Relaxed point defects in Ba4SiTe2 (I-42d)

Each is one defect in a periodic cell, named by the atoms that it adds and removes. Nearby atoms may have rearranged, and its site needn't be the most stable one. Unless it was free, the lattice is the bulk crystal's, which may come from another functional.

One Te vacancy (Ba48Si12Te23), relaxed in r2SCAN+rVV10:
83
Lattice="10.2205 0 0 0 -10.2205 0 0 0 -31.4212" pbc="T T T"
Si 0.029 -10.187 -31.411
Ba 7.072 -9.524 -30.968
Ba 3.262 -0.554 -30.912
Te 6.317 -2.555 -30.112
Ba 7.072 -5.807 -29.256
Ba 3.262 -4.557 -29.312
Si 0.029 -5.144 -28.813
Ba 0.65 -8.361 -28.342
Ba 9.548 -1.947 -28.34
Te 7.648 -9.06 -27.494
Te 2.561 -1.226 -27.508
Ba 4.402 -8.338 -26.676
Ba 5.8 -1.935 -26.659
Si 5.113 -5.149 -26.231
Ba 1.912 -4.45 -25.766
Ba 8.306 -5.835 -25.73
Te 1.188 -7.689 -24.879
Te 9.026 -2.586 -24.884
Ba 8.309 -9.56 -24.03
Ba 1.907 -0.716 -24.036
Si 5.106 -0.022 -23.586
Ba 4.416 -7.046 -23.137
Ba 5.795 -3.218 -23.12
Te 7.658 -6.319 -22.264
Te 2.552 -3.94 -22.276
Ba 0.686 -7.04 -21.414
Ba 9.529 -3.221 -21.409
Si 10.214 -0.019 -20.953
Ba 7.015 -9.544 -20.499
Ba 3.193 -0.703 -20.5
Te 3.915 -7.678 -19.649
Te 6.293 -2.568 -19.649
Ba 7.015 -5.812 -18.791
Ba 3.194 -4.433 -18.796
Si 10.215 -5.118 -18.334
Ba 0.685 -8.316 -17.874
Ba 9.527 -1.917 -17.88
Te 7.66 -9.037 -17.025
Te 2.551 -1.196 -17.023
Ba 4.416 -8.315 -16.168
Ba 5.796 -1.918 -16.173
Si 5.105 -5.115 -15.713
Ba 8.305 -5.801 -15.255
Ba 1.907 -4.421 -15.256
Te 1.184 -7.665 -14.401
Te 9.025 -2.555 -14.401
Ba 8.305 -9.53 -13.548
Ba 1.907 -0.689 -13.547
Si 5.105 -10.216 -13.089
Ba 4.416 -7.015 -12.634
Ba 5.796 -3.193 -12.63
Te 7.66 -6.293 -11.778
Te 2.551 -3.914 -11.78
Ba 0.685 -7.014 -10.928
Ba 9.527 -3.193 -10.923
Si 10.215 -10.213 -10.468
Ba 7.015 -9.519 -10.012
Ba 3.194 -0.678 -10.007
Te 3.915 -7.652 -9.153
Te 6.293 -2.542 -9.154
Ba 7.015 -5.786 -8.304
Ba 3.193 -4.407 -8.303
Si 10.214 -5.091 -7.849
Ba 0.686 -8.29 -7.388
Ba 9.529 -1.89 -7.394
Te 7.658 -9.011 -6.539
Te 2.552 -1.17 -6.527
Ba 4.416 -8.285 -5.666
Ba 5.795 -1.892 -5.683
Si 5.106 -5.088 -5.216
Ba 8.309 -5.771 -4.773
Ba 1.907 -4.394 -4.766
Te 1.188 -7.642 -3.924
Te 9.026 -2.524 -3.918
Ba 8.306 -9.495 -3.073
Ba 1.912 -0.661 -3.037
Si 5.113 -10.182 -2.572
Ba 4.402 -6.993 -2.126
Ba 5.8 -3.175 -2.144
Te 7.648 -6.27 -1.309
Te 2.561 -3.885 -1.295
Ba 0.65 -6.97 -0.46
Ba 9.548 -3.163 -0.462
